Relaxed structures: P63/mmc TaS2(0001) on P-3m1 Ta2C(01-11)

9 cells of TaS2(0001) on 5 of Ta2C(01-11), with [1-100] along [1-213]; the film is strained by +4.9% and −3.4% in the plane and −0.3% along its normal. The learned potential PET-MAD placed the film on the substrate, for up to three pairs of terminations. DFT then relaxed up to 6 Å on each side of the interface, with the rest of the substrate held and the rest of the film rigid, and the same atoms of each slab alone.

The interface (25 C, 36 S and 68 Ta atoms), relaxed in r2SCAN+rVV10:
129
Lattice="-1.5513 5.6192 0 -13.9618 -5.6192 0 0 0 34.56" pbc="T T F"
Ta -13.96 -4.558 6.831
C -13.961 -0.392 6.789
C -10.858 -0.392 6.789
C -7.756 -0.392 6.789
C -4.653 -0.392 6.789
C -1.55 -0.392 6.789
Ta -12.408 1.061 6.831
Ta -9.306 1.061 6.831
Ta -6.203 1.061 6.831
Ta -3.1 1.061 6.831
Ta -12.411 -1.879 7.09
Ta -9.308 -1.879 7.09
Ta -6.206 -1.879 7.09
Ta -4.654 3.74 7.09
Ta -1.552 3.74 7.09
Ta -13.962 -0.236 9.092
Ta -10.859 -0.236 9.092
Ta -7.757 -0.236 9.092
Ta -4.654 -0.236 9.092
Ta -1.551 -0.236 9.092
C -12.411 -1.758 9.21
C -9.308 -1.758 9.21
C -6.205 -1.758 9.21
C -4.654 3.861 9.21
C -1.551 3.861 9.21
Ta -13.963 -3.29 9.388
Ta -10.861 -3.29 9.388
Ta -9.309 2.329 9.388
Ta -6.207 2.329 9.388
Ta -3.104 2.329 9.388
Ta -12.411 -1.522 11.393
Ta -9.308 -1.522 11.393
Ta -6.205 -1.522 11.393
Ta -4.654 4.098 11.393
Ta -1.551 4.098 11.393
C -13.962 -3.05 11.581
C -10.859 -3.05 11.581
C -7.757 -3.05 11.581
C -6.205 2.57 11.581
C -3.103 2.57 11.581
Ta -12.411 -4.578 11.769
Ta -10.859 1.042 11.769
Ta -7.757 1.042 11.769
Ta -4.654 1.042 11.769
Ta -1.551 1.042 11.769
Ta -13.955 -2.818 13.779
Ta -10.854 -2.817 13.776
Ta -7.754 -2.819 13.75
Ta -6.212 2.809 13.753
Ta -3.107 2.81 13.767
C -10.858 1.258 13.928
C -7.755 1.271 13.931
C -4.652 1.276 13.939
C -12.41 -4.364 13.971
C -1.545 1.259 13.952
Ta -12.409 -0.284 14.112
Ta -9.297 -0.266 14.081
Ta -6.198 -0.252 14.075
Ta -3.101 -0.272 14.092
Ta -1.551 5.32 14.112
Ta -12.399 -4.224 16.11
Ta -10.851 1.419 16.077
Ta -7.746 1.445 16.11
Ta -4.631 1.441 16.098
Ta -1.531 1.429 16.073
C -12.387 -0.062 16.27
C -9.273 -0.023 16.252
C -6.209 -0.02 16.252
C -3.125 -0.046 16.272
C -1.592 5.539 16.26
Ta -7.735 -1.529 16.443
Ta -4.697 -1.511 16.448
Ta -10.78 -1.482 16.537
Ta -3.132 4.118 16.602
Ta -13.932 -1.477 16.664
S -1.265 2.679 18.397
S -11.912 -2.383 18.523
S -14.274 0.257 18.647
S -4.474 2.045 18.628
S -8.54 -1.725 18.745
S -10.969 0.924 18.665
S -7.708 1.461 18.73
S -5.256 -1.121 18.823
S -2.031 -0.471 18.807
Ta -13.748 -1.689 20.109
Ta -11.29 -4.199 20.22
Ta -10.488 -1.035 20.154
Ta -0.58 0.827 20.237
Ta -3.021 3.288 20.228
Ta -7.168 -0.384 20.306
Ta -3.87 0.227 20.324
Ta -9.571 2.041 20.301
Ta -6.28 2.65 20.317
S -11.901 -2.31 21.658
S -14.253 0.137 21.726
S -1.132 2.693 21.691
S -8.649 -1.681 21.751
S -5.292 -1.073 21.82
S -1.97 -0.457 21.794
S -11.02 0.763 21.762
S -7.719 1.431 21.844
S -4.393 2.078 21.812
S -13.343 -3.624 24.721
S -10.068 -3 24.721
S -6.793 -2.376 24.721
S -12.481 -0.503 24.721
S -9.206 0.122 24.721
S -5.931 0.746 24.721
S -2.656 1.37 24.721
S -5.07 3.868 24.721
S -1.795 4.492 24.721
Ta -11.474 -4.259 26.258
Ta -13.887 -1.761 26.258
Ta -10.612 -1.137 26.258
Ta -7.337 -0.513 26.258
Ta -4.062 0.112 26.258
Ta -0.787 0.736 26.258
Ta -9.75 1.985 26.258
Ta -6.475 2.609 26.258
Ta -3.2 3.234 26.258
S -13.34 -3.622 27.806
S -10.065 -2.997 27.806
S -6.79 -2.373 27.806
S -12.478 -0.5 27.806
S -9.203 0.124 27.806
S -5.928 0.749 27.806
S -2.653 1.373 27.806
S -5.066 3.871 27.806
S -1.791 4.495 27.806

The strained slab of P63/mmc TaS2(0001) alone (36 S and 18 Ta atoms), relaxed in r2SCAN+rVV10:
54
Lattice="-1.5513 5.6192 0 -13.9618 -5.6192 0 0 0 22.4" pbc="T T F"
S -11.828 -2.317 6.645
S -8.553 -1.693 6.645
S -5.278 -1.068 6.645
S -2.003 -0.444 6.646
S -14.242 0.181 6.645
S -10.966 0.805 6.645
S -7.691 1.429 6.646
S -4.416 2.054 6.645
S -1.141 2.679 6.646
Ta -11.282 -4.179 8.195
Ta -13.693 -1.679 8.196
Ta -10.421 -1.055 8.195
Ta -7.144 -0.432 8.195
Ta -3.869 0.195 8.195
Ta -0.596 0.819 8.195
Ta -9.556 2.067 8.195
Ta -6.284 2.691 8.195
Ta -3.007 3.313 8.195
S -11.825 -2.314 9.732
S -8.55 -1.69 9.732
S -5.275 -1.065 9.732
S -2 -0.441 9.732
S -14.239 0.184 9.732
S -10.963 0.808 9.731
S -7.688 1.432 9.732
S -4.414 2.057 9.732
S -1.138 2.681 9.732
S -13.33 -3.636 12.67
S -10.055 -3.012 12.67
S -6.78 -2.388 12.67
S -12.468 -0.515 12.67
S -9.193 0.11 12.67
S -5.918 0.734 12.67
S -2.643 1.359 12.67
S -5.056 3.856 12.67
S -1.781 4.48 12.67
Ta -11.46 -4.271 14.206
Ta -13.873 -1.773 14.206
Ta -10.598 -1.149 14.206
Ta -7.323 -0.525 14.206
Ta -4.048 0.1 14.206
Ta -0.773 0.724 14.206
Ta -9.736 1.973 14.206
Ta -6.461 2.597 14.206
Ta -3.186 3.222 14.206
S -13.326 -3.634 15.755
S -10.051 -3.009 15.755
S -6.776 -2.385 15.755
S -12.464 -0.512 15.755
S -9.189 0.112 15.755
S -5.914 0.737 15.755
S -2.639 1.361 15.755
S -5.052 3.859 15.755
S -1.777 4.483 15.755
